Relaxed crystal structures

TiAs2 (I4/mcm), relaxed in r2SCAN:
{"group": "I4/mcm", "cell": {"a": 5.958, "c": 5.776}, "sites": [["Ti", "4a", 0, 0, 0.25], ["As", "8h", 0.1443, 0.6443, 0]]}

VAs2 (I4/mcm), relaxed in r2SCAN:
{"group": "I4/mcm", "cell": {"a": 5.797, "c": 5.808}, "sites": [["V", "4a", 0, 0, 0.25], ["As", "8h", 0.1479, 0.6479, 0]]}

VAs2 (I4/mcm), no spin, relaxed in r2SCAN:
{"group": "I4/mcm", "cell": {"a": 5.906, "c": 5.373}, "sites": [["V", "4a", 0, 0, 0.25], ["As", "8h", 0.1477, 0.6477, 0]]}

VP2 (I4/mcm), relaxed in r2SCAN:
{"group": "I4/mcm", "cell": {"a": 5.441, "c": 5.61}, "sites": [["V", "4a", 0, 0, 0.25], ["P", "8h", 0.1416, 0.6416, 0]]}

TlSe2 (I4/mcm), relaxed in r2SCAN:
{"group": "I4/mcm", "cell": {"a": 6.479, "c": 8.03}, "sites": [["Tl", "4a", 0, 0, 0.25], ["Se", "8h", 0.1249, 0.6249, 0]]}

TlTe2 (I4/mcm), relaxed in r2SCAN:
{"group": "I4/mcm", "cell": {"a": 6.944, "c": 8.773}, "sites": [["Tl", "4a", 0, 0, 0.25], ["Te", "8h", 0.1375, 0.6375, 0]]}

KTe2 (I4/mcm), relaxed in r2SCAN:
{"group": "I4/mcm", "cell": {"a": 6.395, "c": 10.908}, "sites": [["K", "4a", 0, 0, 0.25], ["Te", "8h", 0.1619, 0.6619, 0]]}

NaTe2 (I4/mcm), relaxed in r2SCAN:
{"group": "I4/mcm", "cell": {"a": 6.3, "c": 9.475}, "sites": [["Na", "4a", 0, 0, 0.25], ["Te", "8h", 0.1647, 0.6647, 0]]}
